Relaxed structures: Fm-3m NbN(100) on Cmcm TiSi2(001)

10 cells of NbN(100) on 4 of TiSi2(001), with [01-3] along [100]; the film is strained by +1.2% and −3.1% in the plane and +0.6% along its normal. The learned potential PET-MAD placed the film on the substrate, for up to three pairs of terminations. DFT then relaxed up to 6 Å on each side of the interface, with the rest of the substrate held and the rest of the film rigid, and the same atoms of each slab alone.

The interface (60 N, 60 Nb, 56 Si and 28 Ti atoms), relaxed in r2SCAN+rVV10:
204
Lattice="-7.0448 0 0 0 -13.5011 0 0 0 38.4" pbc="T T F"
Si -5.283 -12.908 7.004
Si -1.761 -12.908 7.004
Si -3.522 -6.157 7.004
Si 0 -6.157 7.004
Si -3.523 -10.126 7.155
Si -0.001 -10.126 7.155
Ti -5.282 -8.126 7.204
Ti -1.759 -8.126 7.204
Si -5.284 -3.376 7.155
Si -1.762 -3.376 7.155
Ti -7.043 -1.375 7.204
Ti -3.521 -1.375 7.204
Ti -7.044 -12.127 8.888
Ti -3.521 -12.127 8.888
Si -5.28 -10.113 8.862
Si -1.758 -10.113 8.862
Si -7.044 -7.538 8.921
Si -3.522 -7.538 8.921
Ti -5.283 -5.376 8.888
Ti -1.76 -5.376 8.888
Si -7.041 -3.363 8.862
Si -3.519 -3.363 8.862
Si -5.283 -0.788 8.921
Si -1.76 -0.788 8.921
Si -5.284 -12.688 10.675
Si -1.762 -12.688 10.675
Si -3.523 -10.134 10.678
Si 0 -10.134 10.678
Ti -5.283 -8.152 10.704
Ti -1.761 -8.152 10.704
Si -3.523 -5.938 10.675
Si -0.001 -5.938 10.675
Si -5.284 -3.383 10.678
Si -1.761 -3.383 10.678
Ti -3.522 -1.401 10.704
Ti 0 -1.401 10.704
Ti -3.522 -12.109 12.436
Ti 0 -12.109 12.436
Si -5.284 -10.122 12.436
Si -1.761 -10.122 12.436
Si -3.522 -7.539 12.436
Si 0 -7.539 12.436
Ti -5.284 -5.359 12.436
Ti -1.761 -5.359 12.436
Si -3.522 -3.372 12.436
Si 0 -3.372 12.436
Si -5.284 -0.788 12.436
Si -1.761 -0.788 12.436
Si -5.314 -12.719 14.192
Si -1.764 -12.716 14.195
Si -7.036 -10.131 14.222
Si -3.518 -10.12 14.209
Ti -5.262 -8.126 14.226
Ti -1.741 -8.131 14.216
Si -7.029 -5.982 14.248
Si -3.496 -5.983 14.242
Si -5.295 -3.385 14.241
Si -1.78 -3.402 14.237
Ti -3.537 -1.388 14.214
Ti -0.03 -1.385 14.202
Ti -3.549 -12.137 15.883
Ti -0.024 -12.134 15.96
Si -5.252 -10.135 16.025
Si -1.75 -10.102 16.038
Si -6.999 -7.596 16.033
Ti -5.245 -5.357 16.023
Ti -1.73 -5.404 16.022
Si -3.529 -3.392 16.049
Si -0.063 -3.342 16.04
Si -5.365 -0.76 15.985
Si -1.8 -0.734 16.009
Si -3.472 -7.533 16.054
Ti -3.65 -1.394 17.64
Si -3.457 -10.276 17.749
Si -0.012 -10.235 17.704
Si -5.276 -12.685 17.776
Si -2.055 -12.714 17.834
Si -6.833 -6.094 17.812
Si -5.44 -3.263 17.777
Ti -5.203 -8.276 17.857
Ti -1.647 -8.068 17.854
Si -1.778 -3.337 17.885
Ti -0.132 -1.208 17.88
Si -3.518 -6.124 17.989
Nb -1.563 -5.396 19.633
Nb -4.171 -4.051 19.935
N -5.104 -8.717 19.966
N -0.513 -0.777 19.995
N -1 -7.487 20.091
Nb -2.611 -1.329 20.098
Nb -0.04 -9.537 20.167
Nb -0.007 -2.878 20.213
Nb -5.475 -0.071 20.164
Nb -1.376 -12.291 20.339
Nb -4.28 -10.748 20.289
Nb -3.095 -8.17 20.288
Nb -5.973 -6.763 20.319
N -2.131 -10.211 20.439
N -6.394 -4.785 20.389
N -3.5 -12.877 20.504
N -6.376 -11.553 20.469
N -3.609 -6.086 20.471
N -2.139 -3.448 20.505
N -4.892 -2.105 20.47
Nb -4.995 -8.867 22.229
Nb -0.729 -0.709 22.242
Nb -0.676 -7.466 22.287
N -4.343 -4.129 22.32
N -1.468 -5.491 22.398
Nb -2.175 -10.195 22.51
N -0.041 -9.49 22.529
N -2.833 -8.153 22.544
N -0.035 -2.736 22.498
N -2.79 -1.43 22.503
N -5.751 -0.071 22.453
Nb -3.674 -12.97 22.627
N -1.54 -12.242 22.557
Nb -6.489 -11.532 22.619
N -4.287 -10.895 22.556
N -5.605 -6.814 22.568
Nb -3.522 -6.096 22.591
Nb -6.463 -4.81 22.573
Nb -2.219 -3.513 22.636
Nb -4.88 -2.066 22.569
Nb -4.16 -4.097 24.532
N -5.018 -8.912 24.551
N -2.088 -10.089 24.742
N -0.71 -7.487 24.697
Nb -1.281 -5.359 24.674
N -0.708 -0.752 24.656
Nb -5.475 -0.103 24.65
N -3.38 -12.78 24.784
Nb -1.246 -12.132 24.753
N -6.142 -11.583 24.796
Nb -4.089 -10.785 24.769
Nb -0.037 -9.618 24.764
Nb -2.984 -8.128 24.773
Nb -5.508 -6.888 24.821
N -3.419 -6.046 24.815
N -6.184 -4.845 24.773
N -2.179 -3.359 24.828
Nb -0.067 -2.871 24.787
N -5.036 -2.185 24.79
Nb -2.957 -1.36 24.787
Nb -3.534 -12.884 26.937
N -1.42 -12.21 26.938
Nb -6.351 -11.534 26.937
N -4.238 -10.86 26.938
Nb -2.125 -10.184 26.937
N -0.011 -9.51 26.938
Nb -4.943 -8.834 26.937
N -2.829 -8.16 26.938
Nb -0.716 -7.483 26.937
N -5.647 -6.81 26.938
Nb -3.534 -6.133 26.937
N -1.42 -5.46 26.938
Nb -6.351 -4.783 26.937
N -4.238 -4.11 26.938
Nb -2.125 -3.433 26.937
N -0.011 -2.76 26.938
Nb -4.943 -2.083 26.937
N -2.829 -1.409 26.938
Nb -0.716 -0.733 26.937
N -5.647 -0.059 26.938
N -3.524 -12.88 29.106
N -6.342 -11.53 29.106
N -2.115 -10.18 29.106
N -4.933 -8.83 29.106
N -0.706 -7.48 29.106
N -3.524 -6.13 29.106
N -6.342 -4.78 29.106
N -2.115 -3.43 29.106
N -4.933 -2.079 29.106
N -0.706 -0.729 29.106
Nb -1.412 -12.203 29.31
Nb -4.23 -10.853 29.31
Nb -0.003 -9.503 29.31
Nb -2.821 -8.153 29.31
Nb -5.639 -6.803 29.31
Nb -1.412 -5.453 29.31
Nb -4.23 -4.103 29.31
Nb -0.003 -2.753 29.31
Nb -2.821 -1.403 29.31
Nb -5.639 -0.052 29.31
Nb -3.532 -12.881 31.234
Nb -6.35 -11.531 31.234
Nb -2.123 -10.181 31.234
Nb -4.941 -8.831 31.234
Nb -0.714 -7.481 31.234
Nb -3.532 -6.131 31.234
Nb -6.35 -4.781 31.234
Nb -2.123 -3.43 31.234
Nb -4.941 -2.08 31.234
Nb -0.714 -0.73 31.234
N -1.417 -12.207 31.52
N -4.235 -10.857 31.52
N -0.008 -9.507 31.52
N -2.826 -8.157 31.52
N -5.644 -6.807 31.52
N -1.417 -5.457 31.52
N -4.235 -4.106 31.52
N -0.008 -2.756 31.52
N -2.826 -1.406 31.52
N -5.644 -0.056 31.52

The strained slab of Fm-3m NbN(100) alone (60 N and 60 Nb atoms), relaxed in r2SCAN+rVV10:
120
Lattice="-7.0448 0 0 0 -13.5011 0 0 0 25.6" pbc="T T F"
N -3.143 -12.778 6.997
N -4.505 -8.738 6.996
N -0.338 -7.388 7.008
N -1.712 -3.342 7.026
N -0.3 -0.636 7.04
N -5.981 -11.441 7.091
N -1.714 -10.094 7.08
N -3.153 -6.039 7.091
N -5.926 -4.688 7.058
N -4.556 -1.994 7.058
Nb -5.197 -13.448 7.405
Nb -1.058 -12.142 7.407
Nb -3.834 -10.756 7.412
Nb -6.575 -9.369 7.4
Nb -2.402 -8.064 7.399
Nb -5.285 -6.752 7.404
Nb -0.972 -5.354 7.415
Nb -3.775 -3.986 7.405
Nb -6.663 -2.672 7.408
Nb -2.408 -1.297 7.406
Nb -3.26 -12.807 9.333
Nb -4.648 -8.749 9.335
Nb -0.496 -7.44 9.338
Nb -1.911 -3.391 9.341
Nb -6.148 -11.503 9.371
Nb -1.856 -10.106 9.37
Nb -3.266 -6.05 9.378
Nb -6.058 -4.676 9.36
Nb -4.721 -2.04 9.363
Nb -0.389 -0.623 9.365
N -3.999 -10.792 9.546
N -6.763 -9.44 9.537
N -5.407 -6.73 9.535
N -6.854 -2.681 9.548
N -2.543 -1.336 9.533
N -5.334 -13.492 9.558
N -1.201 -12.139 9.562
N -2.582 -8.085 9.555
N -1.124 -5.389 9.555
N -3.988 -4.042 9.565
N -3.15 -12.79 11.589
N -5.983 -11.44 11.611
N -1.734 -10.09 11.613
N -4.554 -8.74 11.589
N -0.35 -7.392 11.591
N -3.153 -6.04 11.618
N -5.954 -4.688 11.609
N -1.754 -3.345 11.593
N -4.573 -1.992 11.609
N -0.321 -0.637 11.608
Nb -5.226 -13.448 11.839
Nb -1.026 -12.112 11.831
Nb -3.841 -10.758 11.819
Nb -6.638 -9.395 11.83
Nb -2.429 -8.06 11.836
Nb -5.26 -6.714 11.815
Nb -1.002 -5.351 11.827
Nb -3.826 -4.001 11.842
Nb -6.674 -2.664 11.818
Nb -2.426 -1.304 11.818
Nb -3.513 -12.869 13.908
N -1.4 -12.196 13.909
Nb -6.331 -11.519 13.908
N -4.218 -10.846 13.909
Nb -2.104 -10.169 13.908
N -7.036 -9.496 13.909
Nb -4.922 -8.819 13.908
N -2.809 -8.146 13.909
Nb -0.696 -7.469 13.908
N -5.627 -6.795 13.909
Nb -3.513 -6.119 13.908
N -1.4 -5.445 13.909
Nb -6.331 -4.769 13.908
N -4.218 -4.095 13.909
Nb -2.104 -3.419 13.908
N -7.036 -2.745 13.909
Nb -4.922 -2.068 13.908
N -2.809 -1.395 13.909
Nb -0.696 -0.718 13.908
N -5.627 -0.045 13.909
N -3.504 -12.866 16.077
N -6.322 -11.516 16.077
N -2.095 -10.166 16.077
N -4.913 -8.815 16.077
N -0.686 -7.465 16.077
N -3.504 -6.115 16.077
N -6.322 -4.765 16.077
N -2.095 -3.415 16.077
N -4.913 -2.065 16.077
N -0.686 -0.715 16.077
Nb -1.392 -12.189 16.281
Nb -4.21 -10.839 16.281
Nb -7.028 -9.489 16.281
Nb -2.801 -8.139 16.281
Nb -5.619 -6.789 16.281
Nb -1.392 -5.438 16.281
Nb -4.21 -4.088 16.281
Nb -7.028 -2.738 16.281
Nb -2.801 -1.388 16.281
Nb -5.619 -0.038 16.281
Nb -3.512 -12.867 18.205
Nb -6.33 -11.517 18.205
Nb -2.103 -10.167 18.205
Nb -4.921 -8.816 18.205
Nb -0.694 -7.466 18.205
Nb -3.512 -6.116 18.205
Nb -6.33 -4.766 18.205
Nb -2.103 -3.416 18.205
Nb -4.921 -2.066 18.205
Nb -0.694 -0.716 18.205
N -1.397 -12.193 18.49
N -4.215 -10.843 18.49
N -7.032 -9.492 18.49
N -2.806 -8.142 18.49
N -5.624 -6.792 18.49
N -1.397 -5.442 18.49
N -4.215 -4.092 18.49
N -7.032 -2.742 18.49
N -2.806 -1.392 18.49
N -5.624 -0.042 18.49
